Relaxed structures from a DFT study of the reaction GeH4(g) → GeH3* + H* (dissociative adsorption) at the two atoms of one dimer (bare Si and bare Si) on clean Si(001)-2×1, with one C atom in the nearest like top site that isn't bonded to the site

They can include metastable forms and reference structures, such as a clean host or a free molecule. Learned potentials proposed many of the starting structures, and made any amorphous part.

A slab (CGeH36Si111), relaxed in r2SCAN+rVV10 with the first 64 atoms held:
149
Lattice="15.3748 0 0 0 15.3748 0 0 0 25" pbc="T T F"
H 1.922 0.789 6
H 5.766 0.789 6
H 9.609 0.789 6
H 13.453 0.789 6
H 1.922 3.055 6
H 5.766 3.055 6
H 9.609 3.055 6
H 13.453 3.055 6
H 1.922 4.633 6
H 5.766 4.633 6
H 9.609 4.633 6
H 13.453 4.633 6
H 1.922 6.899 6
H 5.766 6.899 6
H 9.609 6.899 6
H 13.453 6.899 6
H 1.922 8.476 6
H 5.766 8.476 6
H 9.609 8.476 6
H 13.453 8.476 6
H 1.922 10.742 6
H 5.766 10.742 6
H 9.609 10.742 6
H 13.453 10.742 6
H 1.922 12.32 6
H 5.766 12.32 6
H 9.609 12.32 6
H 13.453 12.32 6
H 1.922 14.586 6
H 5.766 14.586 6
H 9.609 14.586 6
H 13.453 14.586 6
Si 1.922 1.922 6.968
Si 5.766 1.922 6.968
Si 9.609 1.922 6.968
Si 13.453 1.922 6.968
Si 1.922 5.766 6.968
Si 5.766 5.766 6.968
Si 9.609 5.766 6.968
Si 13.453 5.766 6.968
Si 1.922 9.609 6.968
Si 5.766 9.609 6.968
Si 9.609 9.609 6.968
Si 13.453 9.609 6.968
Si 1.922 13.453 6.968
Si 5.766 13.453 6.968
Si 9.609 13.453 6.968
Si 13.453 13.453 6.968
Si 0 1.922 8.327
Si 3.844 1.922 8.327
Si 7.687 1.922 8.327
Si 11.531 1.922 8.327
Si 0 5.766 8.327
Si 3.844 5.766 8.327
Si 7.687 5.766 8.327
Si 11.531 5.766 8.327
Si 0 9.609 8.327
Si 3.844 9.609 8.327
Si 7.687 9.609 8.327
Si 11.531 9.609 8.327
Si 0 13.453 8.327
Si 3.844 13.453 8.327
Si 7.687 13.453 8.327
Si 11.531 13.453 8.327
Si 3.912 0.008 9.69
Si 7.659 -0.002 9.675
Si 15.347 0.002 9.694
Si 3.851 3.844 9.683
Si 7.624 3.844 9.674
Si 11.548 3.844 9.676
Si 15.307 3.844 9.683
Si 3.911 7.68 9.69
Si 7.659 7.689 9.675
Si 11.597 7.691 9.68
Si 15.346 7.685 9.694
Si 3.866 11.531 9.689
Si 7.643 11.531 9.686
Si 11.556 11.531 9.686
Si 15.311 11.531 9.682
Si 11.597 15.37 9.68
Si 1.951 0.004 10.939
Si 1.885 3.843 10.946
Si 9.58 3.844 10.921
Si 1.95 7.683 10.939
Si 9.627 7.733 10.91
Si 1.892 11.531 10.94
Si 9.627 15.33 10.91
Si 9.595 11.531 10.956
Si 5.733 3.843 11.127
Si 13.418 3.843 11.143
Si 5.757 11.53 11.14
Si 13.432 11.531 11.15
Si 5.806 0.026 11.158
Si 13.467 -0.001 11.167
Si 5.805 7.66 11.157
Si 13.467 7.688 11.167
Si 9.627 1.877 12.192
Si 9.627 5.811 12.191
Si 1.925 1.921 12.274
Si 1.925 5.766 12.273
Si 1.919 9.606 12.264
Si 9.664 9.613 12.272
Si 9.665 13.449 12.272
Si 1.92 13.456 12.264
Si 5.764 9.597 12.538
Si 5.763 13.463 12.538
Si 13.433 1.937 12.569
Si 5.8 1.964 12.58
Si 5.799 5.722 12.58
Si 13.433 5.75 12.57
Si 13.428 9.616 12.573
Si 13.428 13.446 12.574
Si 3.748 1.824 13.809
Si 11.371 1.815 13.793
Si 0.101 2.028 13.809
Si 7.881 2.203 13.782
Si 7.881 5.485 13.782
Si 0.101 5.656 13.809
Si 3.747 5.863 13.808
Si 11.37 5.874 13.793
Si 3.738 9.495 13.794
Si 7.809 9.549 13.762
Si 11.4 9.628 13.844
Si 0.101 9.715 13.798
Si 0.101 13.345 13.8
Si 11.4 13.434 13.843
Si 7.809 13.513 13.76
Si 3.738 13.568 13.795
C 8.564 3.844 14.348
Si 10.367 3.844 14.416
Si 2.844 3.843 14.546
Si 0.986 7.687 14.54
Si 2.857 11.532 14.518
Si 0.986 15.372 14.542
Si 8.754 0.152 14.581
Si 8.755 7.535 14.581
Si 8.77 11.532 14.665
Si 10.961 7.715 15.214
Si 11.034 11.531 15.238
Si 10.96 15.347 15.212
Si 3.22 0.002 15.263
Si 0.623 3.842 15.268
Si 3.219 7.685 15.261
Si 0.64 11.529 15.251
H 5.567 11.527 15.984
H 8.028 11.546 16.379
Ge 6.61 11.475 17.089
H 6.61 10.154 17.835
H 6.565 12.689 17.997

A slab (CGeH36Si111), relaxed in r2SCAN+rVV10 with the first 64 atoms held:
149
Lattice="15.3748 0 0 0 15.3748 0 0 0 25" pbc="T T F"
H 1.922 0.789 6
H 5.766 0.789 6
H 9.609 0.789 6
H 13.453 0.789 6
H 1.922 3.055 6
H 5.766 3.055 6
H 9.609 3.055 6
H 13.453 3.055 6
H 1.922 4.633 6
H 5.766 4.633 6
H 9.609 4.633 6
H 13.453 4.633 6
H 1.922 6.899 6
H 5.766 6.899 6
H 9.609 6.899 6
H 13.453 6.899 6
H 1.922 8.476 6
H 5.766 8.476 6
H 9.609 8.476 6
H 13.453 8.476 6
H 1.922 10.742 6
H 5.766 10.742 6
H 9.609 10.742 6
H 13.453 10.742 6
H 1.922 12.32 6
H 5.766 12.32 6
H 9.609 12.32 6
H 13.453 12.32 6
H 1.922 14.586 6
H 5.766 14.586 6
H 9.609 14.586 6
H 13.453 14.586 6
Si 1.922 1.922 6.968
Si 5.766 1.922 6.968
Si 9.609 1.922 6.968
Si 13.453 1.922 6.968
Si 1.922 5.766 6.968
Si 5.766 5.766 6.968
Si 9.609 5.766 6.968
Si 13.453 5.766 6.968
Si 1.922 9.609 6.968
Si 5.766 9.609 6.968
Si 9.609 9.609 6.968
Si 13.453 9.609 6.968
Si 1.922 13.453 6.968
Si 5.766 13.453 6.968
Si 9.609 13.453 6.968
Si 13.453 13.453 6.968
Si 0 1.922 8.327
Si 3.844 1.922 8.327
Si 7.687 1.922 8.327
Si 11.531 1.922 8.327
Si 0 5.766 8.327
Si 3.844 5.766 8.327
Si 7.687 5.766 8.327
Si 11.531 5.766 8.327
Si 0 9.609 8.327
Si 3.844 9.609 8.327
Si 7.687 9.609 8.327
Si 11.531 9.609 8.327
Si 0 13.453 8.327
Si 3.844 13.453 8.327
Si 7.687 13.453 8.327
Si 11.531 13.453 8.327
Si 3.918 0.007 9.693
Si 15.355 0.003 9.692
Si 3.851 3.844 9.68
Si 7.626 3.844 9.677
Si 11.548 3.842 9.675
Si 15.304 3.843 9.684
Si 3.917 7.681 9.692
Si 7.661 7.692 9.675
Si 11.604 7.69 9.673
Si 15.355 7.684 9.691
Si 3.867 11.531 9.691
Si 7.631 11.53 9.69
Si 11.542 11.532 9.691
Si 15.31 11.531 9.683
Si 7.66 15.371 9.676
Si 11.603 15.372 9.676
Si 1.956 0.003 10.942
Si 1.885 3.844 10.941
Si 9.584 3.841 10.926
Si 1.955 7.684 10.941
Si 9.637 7.733 10.897
Si 1.892 11.531 10.94
Si 9.635 15.324 10.901
Si 9.58 11.527 10.965
Si 5.731 3.847 11.125
Si 13.414 3.842 11.143
Si 13.422 11.533 11.142
Si 5.81 0.021 11.168
Si 13.475 0.009 11.157
Si 5.808 7.67 11.164
Si 13.475 7.679 11.154
Si 5.749 11.531 11.154
Si 9.628 1.867 12.191
Si 9.623 5.812 12.182
Si 1.922 1.924 12.273
Si 1.918 5.764 12.272
Si 1.921 9.607 12.267
Si 9.612 9.604 12.277
Si 1.922 13.454 12.268
Si 9.607 13.452 12.278
Si 13.438 9.61 12.549
Si 13.426 1.936 12.574
Si 5.798 1.969 12.576
Si 5.799 5.727 12.576
Si 13.419 5.749 12.567
Si 5.777 9.599 12.56
Si 5.775 13.464 12.561
Si 13.445 13.455 12.556
Si 3.747 1.828 13.807
Si 11.362 1.808 13.801
Si 0.098 2.032 13.807
Si 7.878 2.207 13.776
Si 7.894 5.513 13.755
Si 0.088 5.646 13.801
Si 3.744 5.861 13.804
Si 11.357 5.894 13.791
Si 3.739 9.504 13.8
Si 11.419 9.48 13.813
Si 7.818 9.644 13.798
Si 0.096 9.719 13.793
Si 0.104 13.348 13.802
Si 7.804 13.418 13.816
Si 3.739 13.566 13.803
Si 11.415 13.565 13.811
C 8.563 3.857 14.333
Si 10.367 3.855 14.408
Si 0.986 0.004 14.54
Si 2.835 3.843 14.542
Si 0.957 7.682 14.523
Si 2.855 11.535 14.534
Si 10.546 11.519 14.523
Si 8.689 0.117 14.588
Si 8.645 7.592 14.718
Si 3.179 7.685 15.238
Si 8.326 11.523 15.212
Si 3.215 0.007 15.257
Si 10.915 0.005 15.282
Si 0.613 3.842 15.274
Si 10.958 7.677 15.322
Si 0.63 11.529 15.253
H 8.099 7.753 16.411
H 5.609 7.808 16.611
Ge 6.858 7.309 17.316
H 6.951 5.797 17.386
H 7.151 7.987 18.643

A slab (CGeH36Si111), relaxed in r2SCAN+rVV10 with the first 64 atoms held:
149
Lattice="15.3748 0 0 0 15.3748 0 0 0 25" pbc="T T F"
H 1.922 0.789 6
H 5.766 0.789 6
H 9.609 0.789 6
H 13.453 0.789 6
H 1.922 3.055 6
H 5.766 3.055 6
H 9.609 3.055 6
H 13.453 3.055 6
H 1.922 4.633 6
H 5.766 4.633 6
H 9.609 4.633 6
H 13.453 4.633 6
H 1.922 6.899 6
H 5.766 6.899 6
H 9.609 6.899 6
H 13.453 6.899 6
H 1.922 8.476 6
H 5.766 8.476 6
H 9.609 8.476 6
H 13.453 8.476 6
H 1.922 10.742 6
H 5.766 10.742 6
H 9.609 10.742 6
H 13.453 10.742 6
H 1.922 12.32 6
H 5.766 12.32 6
H 9.609 12.32 6
H 13.453 12.32 6
H 1.922 14.586 6
H 5.766 14.586 6
H 9.609 14.586 6
H 13.453 14.586 6
Si 1.922 1.922 6.968
Si 5.766 1.922 6.968
Si 9.609 1.922 6.968
Si 13.453 1.922 6.968
Si 1.922 5.766 6.968
Si 5.766 5.766 6.968
Si 9.609 5.766 6.968
Si 13.453 5.766 6.968
Si 1.922 9.609 6.968
Si 5.766 9.609 6.968
Si 9.609 9.609 6.968
Si 13.453 9.609 6.968
Si 1.922 13.453 6.968
Si 5.766 13.453 6.968
Si 9.609 13.453 6.968
Si 13.453 13.453 6.968
Si 0 1.922 8.327
Si 3.844 1.922 8.327
Si 7.687 1.922 8.327
Si 11.531 1.922 8.327
Si 0 5.766 8.327
Si 3.844 5.766 8.327
Si 7.687 5.766 8.327
Si 11.531 5.766 8.327
Si 0 9.609 8.327
Si 3.844 9.609 8.327
Si 7.687 9.609 8.327
Si 11.531 9.609 8.327
Si 0 13.453 8.327
Si 3.844 13.453 8.327
Si 7.687 13.453 8.327
Si 11.531 13.453 8.327
Si 3.918 0.007 9.693
Si 15.356 0.003 9.693
Si 3.846 3.844 9.679
Si 7.618 3.843 9.672
Si 11.542 3.844 9.68
Si 15.302 3.843 9.683
Si 3.916 7.68 9.693
Si 7.66 7.692 9.673
Si 11.606 7.69 9.675
Si 15.356 7.684 9.692
Si 3.868 11.531 9.689
Si 7.632 11.531 9.688
Si 11.547 11.531 9.691
Si 15.311 11.531 9.685
Si 7.663 15.371 9.675
Si 11.607 15.372 9.676
Si 1.956 0.003 10.944
Si 1.88 3.843 10.943
Si 9.569 3.843 10.926
Si 1.955 7.684 10.944
Si 9.635 7.738 10.893
Si 1.894 11.531 10.94
Si 9.639 15.328 10.899
Si 9.583 11.53 10.959
Si 5.725 3.843 11.12
Si 13.414 3.843 11.145
Si 5.749 11.53 11.15
Si 13.425 11.531 11.149
Si 5.812 0.02 11.164
Si 13.477 0.008 11.16
Si 5.81 7.667 11.164
Si 13.477 7.68 11.159
Si 9.621 1.867 12.192
Si 9.614 5.825 12.179
Si 1.922 1.924 12.274
Si 1.92 5.763 12.275
Si 1.926 9.609 12.268
Si 9.614 9.608 12.274
Si 1.926 13.453 12.268
Si 9.614 13.452 12.272
Si 13.426 1.938 12.576
Si 5.798 1.967 12.572
Si 5.796 5.719 12.571
Si 13.426 5.75 12.573
Si 5.778 9.598 12.554
Si 13.449 9.607 12.562
Si 5.779 13.463 12.554
Si 13.45 13.454 12.562
Si 3.75 1.826 13.804
Si 11.354 1.817 13.788
Si 0.099 2.031 13.812
Si 7.871 2.211 13.782
Si 7.87 5.477 13.777
Si 0.096 5.652 13.814
Si 3.748 5.861 13.804
Si 11.347 5.875 13.767
Si 3.747 9.497 13.8
Si 11.418 9.488 13.816
Si 7.809 9.641 13.804
Si 0.112 9.715 13.806
Si 0.113 13.343 13.806
Si 7.81 13.419 13.802
Si 3.747 13.565 13.799
Si 11.417 13.57 13.812
C 8.541 3.845 14.365
Si 0.993 0.002 14.537
Si 2.851 3.843 14.545
Si 10.354 3.85 14.479
Si 0.992 7.682 14.537
Si 2.874 11.531 14.535
Si 10.532 11.529 14.526
Si 8.673 0.125 14.592
Si 8.673 7.56 14.592
Si 8.315 11.53 15.219
Si 3.221 0.005 15.256
Si 10.905 0.016 15.27
Si 0.63 3.841 15.275
Si 3.219 7.681 15.255
Si 10.908 7.661 15.269
Si 0.652 11.529 15.262
H 10.688 3.922 16.389
H 12.997 4.76 16.513
Ge 11.984 3.95 17.301
H 12.396 2.499 17.461
H 11.584 4.607 18.61
